Relaxed surfaces of Al3Ni2Cu4Ga6 (P4/mmm)

Miller indices refer to the conventional cell with roughly a = 2.8 Å, c = 26.1 Å. A slab's termination, or an adsorbate's site, needn't be the most stable one. Unless it was free, the lattice is the bulk crystal's, which may come from another functional.

A (001) slab (3 Al, 4 Cu, 6 Ga and 2 Ni atoms), relaxed in r2SCAN with the first 9 atoms held:
15
Lattice="2.858 0 0 0 2.858 0 0 0 37.438" pbc="T T F"
Ni 1.429 1.429 11.585
Al 0 0 13.054
Ni 1.429 1.429 14.522
Al 0 0 15.9
Cu 1.429 1.429 17.486
Ga 0 0 19.037
Ga 0 0 21.517
Cu 1.429 1.429 23.099
Ga 0 0 24.696
Ga 0 0 6.888
Cu 1.429 1.429 8.64
Al 0 0 10.173
Ga 0 0 27.197
Cu 1.429 1.429 28.719
Ga 0 0 30.501

A (001) slab (3 Al, 4 Cu, 6 Ga and 2 Ni atoms), relaxed in r2SCAN:
15
Lattice="2.858 0 0 0 2.858 0 0 0 37.4245" pbc="T T F"
Ga 0 0 6.963
Cu 1.429 1.429 8.737
Ga 0 0 10.249
Ga 0 0 12.743
Cu 1.429 1.429 14.285
Al 0 0 15.861
Ni 1.429 1.429 17.254
Al 0 0 18.712
Ni 1.429 1.429 20.17
Al 0 0 21.564
Cu 1.429 1.429 23.14
Ga 0 0 24.681
Ga 0 0 27.176
Cu 1.429 1.429 28.687
Ga 0 0 30.462

A (110) slab (18 Al, 24 Cu, 36 Ga and 12 Ni atoms), relaxed in r2SCAN:
90
Lattice="4.0418 0 0 0 25.7778 0 0 0 24.2445" pbc="T T F"
Al 2.021 2.797 6.92
Ga 2.021 5.796 6.913
Ga 2.021 19.981 6.913
Al 2.021 22.981 6.92
Al 2.021 0 6.961
Cu 0 4.256 7.033
Ga 2.021 8.482 7.015
Ga 2.021 11.539 7.025
Ga 2.021 14.239 7.025
Ga 2.021 17.295 7.015
Cu 0 21.522 7.033
Ni 0 1.421 7.143
Ni 0 24.356 7.143
Cu 0 10.012 7.24
Cu 0 15.766 7.24
Ga 0 5.881 8.947
Ga 0 19.897 8.947
Al 0 0 9.078
Ni 2.021 1.459 9.075
Al 0 2.825 9.063
Cu 2.021 4.357 9.12
Ga 0 8.37 9.075
Ga 0 11.64 9.098
Ga 0 14.138 9.098
Ga 0 17.408 9.075
Cu 2.021 21.421 9.12
Al 0 22.953 9.063
Ni 2.021 24.319 9.075
Cu 2.021 9.993 9.212
Cu 2.021 15.785 9.212
Al 2.021 0 11.105
Ni 0 1.453 11.099
Al 2.021 2.817 11.112
Cu 0 4.384 11.1
Ga 2.021 5.918 11.086
Ga 2.021 8.382 11.113
Cu 0 9.995 11.132
Ga 2.021 11.641 11.114
Ga 2.021 14.137 11.114
Cu 0 15.783 11.132
Ga 2.021 17.395 11.113
Ga 2.021 19.86 11.086
Cu 0 21.394 11.1
Al 2.021 22.961 11.112
Ni 0 24.325 11.099
Al 0 0 13.14
Ni 2.021 1.453 13.145
Al 0 2.817 13.132
Cu 2.021 4.384 13.145
Ga 0 8.382 13.131
Cu 2.021 9.995 13.112
Ga 0 11.641 13.13
Ga 0 14.137 13.13
Cu 2.021 15.783 13.112
Ga 0 17.395 13.131
Cu 2.021 21.394 13.145
Al 0 22.961 13.132
Ni 2.021 24.325 13.145
Ga 0 5.918 13.159
Ga 0 19.86 13.159
Cu 0 9.993 15.032
Cu 0 15.785 15.032
Cu 0 4.357 15.124
Ga 2.021 11.64 15.146
Ga 2.021 14.138 15.146
Cu 0 21.421 15.124
Al 2.021 0 15.167
Ni 0 1.459 15.169
Al 2.021 2.825 15.182
Ga 2.021 8.37 15.169
Ga 2.021 17.408 15.169
Al 2.021 22.953 15.182
Ni 0 24.319 15.169
Ga 2.021 5.881 15.298
Ga 2.021 19.897 15.298
Cu 2.021 10.012 17.004
Cu 2.021 15.766 17.004
Ni 2.021 1.421 17.102
Ni 2.021 24.356 17.102
Cu 2.021 4.256 17.212
Ga 0 8.482 17.229
Ga 0 11.539 17.219
Ga 0 14.239 17.219
Ga 0 17.295 17.229
Cu 2.021 21.522 17.212
Al 0 0 17.283
Al 0 2.797 17.325
Ga 0 5.796 17.332
Ga 0 19.981 17.332
Al 0 22.981 17.325

A (109) slab (18 Al, 24 Cu, 36 Ga and 12 Ni atoms), relaxed in r2SCAN with the first 30 atoms held:
90
Lattice="2.858 0 0 0 36.4158 0 0 0 24.6161" pbc="T T F"
Ga 0 9.974 11.116
Ga 0 1.931 11.166
Cu 1.429 12.082 11.2
Ga 0 30.295 11.205
Cu 1.429 4.071 11.282
Al 0 14.214 11.309
Ni 1.429 16.199 11.271
Al 0 18.247 11.297
Ni 1.429 20.296 11.322
Al 0 22.281 11.284
Cu 1.429 32.424 11.311
Ga 0 6.2 11.388
Cu 1.429 24.413 11.393
Ga 0 34.564 11.428
Ga 0 26.521 11.477
Ga 0 7.956 13.139
Cu 1.429 10.063 13.223
Ga 0 28.276 13.228
Ga 0 36.328 13.189
Cu 1.429 2.052 13.305
Al 0 12.195 13.332
Ni 1.429 14.18 13.294
Al 0 16.229 13.32
Ni 1.429 18.278 13.345
Al 0 20.263 13.307
Cu 1.429 30.405 13.334
Ga 0 4.182 13.411
Cu 1.429 22.394 13.416
Ga 0 24.502 13.5
Ga 0 32.545 13.451
Ga 0 14.207 7.044
Ga 0 6.039 7.122
Cu 1.429 16.283 7.124
Al 0 26.234 7.07
Al 0 18.372 7.156
Al 0 22.304 7.178
Ga 0 34.399 7.195
Cu 1.429 0.059 7.346
Cu 1.429 8.134 7.329
Ga 0 2.064 7.43
Ga 0 10.143 7.423
Ni 1.429 20.325 7.366
Ni 1.429 24.3 7.38
Cu 1.429 28.304 7.385
Ga 0 30.331 7.518
Ga 0 3.976 9.028
Ga 0 12.087 8.999
Ga 0 32.307 9.042
Cu 1.429 14.156 9.229
Al 0 16.278 9.231
Cu 1.429 6.041 9.349
Ni 1.429 18.279 9.295
Al 0 20.287 9.284
Ni 1.429 22.307 9.311
Al 0 24.295 9.269
Cu 1.429 26.388 9.339
Ga 0 8.13 9.428
Cu 1.429 34.374 9.394
Ga 0 0.067 9.464
Ga 0 28.452 9.521
Ga 0 6.024 15.095
Cu 1.429 0.102 15.222
Ga 0 26.346 15.188
Ga 0 34.409 15.152
Cu 1.429 8.088 15.277
Al 0 10.181 15.347
Ni 1.429 12.169 15.305
Al 0 14.189 15.332
Ni 1.429 16.197 15.321
Cu 1.429 28.435 15.267
Al 0 18.198 15.385
Cu 1.429 20.32 15.387
Ga 0 2.169 15.574
Ga 0 22.389 15.617
Ga 0 30.5 15.588
Ga 0 4.145 17.098
Cu 1.429 6.172 17.231
Ni 1.429 10.176 17.236
Ni 1.429 14.151 17.25
Ga 0 24.333 17.193
Ga 0 32.412 17.186
Cu 1.429 26.342 17.287
Cu 1.429 34.417 17.27
Ga 0 0.077 17.421
Al 0 12.172 17.438
Al 0 8.243 17.546
Al 0 16.104 17.46
Cu 1.429 18.193 17.492
Ga 0 28.437 17.494
Ga 0 20.269 17.572

A (111) slab (18 Al, 24 Cu, 36 Ga and 12 Ni atoms), relaxed in r2SCAN:
90
Lattice="4.0418 0 0 2.0209 25.8569 0 0 0 26.0334" pbc="T T F"
Ga 4.042 14.82 6.651
Ga 4.042 17.49 7.32
Ga 4.042 20.071 7.341
Cu 2.021 15.893 7.425
Cu 2.021 21.554 7.583
Al 4.042 22.976 7.589
Ni 2.021 24.313 7.943
Al 4.042 25.743 7.877
Al 2.021 2.67 8.065
Ni 4.042 1.281 8.175
Cu 4.042 4.113 8.304
Ga 2.021 5.656 8.308
Ga 2.021 8.31 8.6
Ga 2.021 11.261 8.812
Cu 4.042 9.769 8.939
Ga 2.021 13.876 8.892
Cu 4.042 15.59 9.273
Ga 2.021 19.744 9.328
Ga 2.021 17.243 9.437
Cu 4.042 21.231 9.69
Al 2.021 22.759 9.749
Ni 4.042 24.112 9.863
Al 2.021 25.565 9.988
Ni 2.021 1.165 10.103
Al 4.042 2.521 10.21
Cu 2.021 4.035 10.385
Ga 4.042 5.564 10.356
Ga 4.042 8.031 10.661
Cu 2.021 9.637 10.926
Ga 4.042 11.258 10.93
Ga 4.042 13.761 10.98
Cu 2.021 15.376 11.19
Ga 4.042 16.996 11.352
Ga 4.042 19.472 11.481
Cu 2.021 21.014 11.629
Al 4.042 22.588 11.782
Ni 2.021 23.955 11.885
Al 4.042 25.394 12.001
Ni 4.042 0.98 12.121
Al 2.021 2.344 12.25
Cu 4.042 3.907 12.375
Ga 2.021 5.438 12.471
Ga 2.021 7.898 12.708
Cu 4.042 9.511 12.849
Ga 2.021 11.132 12.976
Ga 2.021 13.619 13.058
Cu 4.042 15.24 13.184
Ga 2.021 16.853 13.326
Ga 2.021 19.313 13.562
Cu 4.042 20.844 13.659
Al 2.021 22.408 13.784
Ni 4.042 23.771 13.913
Al 2.021 25.214 14.032
Ni 2.021 0.796 14.149
Al 4.042 2.163 14.252
Cu 2.021 3.737 14.405
Ga 4.042 5.279 14.552
Ga 4.042 7.756 14.681
Cu 2.021 9.375 14.844
Ga 4.042 10.99 15.053
Ga 4.042 13.493 15.103
Cu 2.021 15.114 15.107
Ga 4.042 16.72 15.372
Cu 2.021 20.716 15.649
Ga 4.042 19.187 15.677
Al 4.042 22.231 15.824
Ni 2.021 23.586 15.93
Al 4.042 25.043 16.045
Ni 4.042 0.639 16.171
Al 2.021 1.993 16.285
Cu 4.042 3.521 16.343
Ga 2.021 7.508 16.596
Ga 2.021 5.008 16.706
Cu 4.042 9.161 16.76
Ga 2.021 10.875 17.142
Cu 4.042 14.983 17.094
Ga 2.021 13.49 17.222
Ga 2.021 16.442 17.434
Ga 2.021 19.095 17.725
Cu 4.042 20.639 17.729
Ni 4.042 23.47 17.858
Al 2.021 22.081 17.968
Ni 2.021 0.439 18.091
Al 2.021 24.865 18.157
Al 4.042 1.775 18.445
Cu 2.021 3.197 18.451
Cu 2.021 8.859 18.608
Ga 4.042 4.68 18.692
Ga 4.042 7.261 18.713
Ga 4.042 9.931 19.382
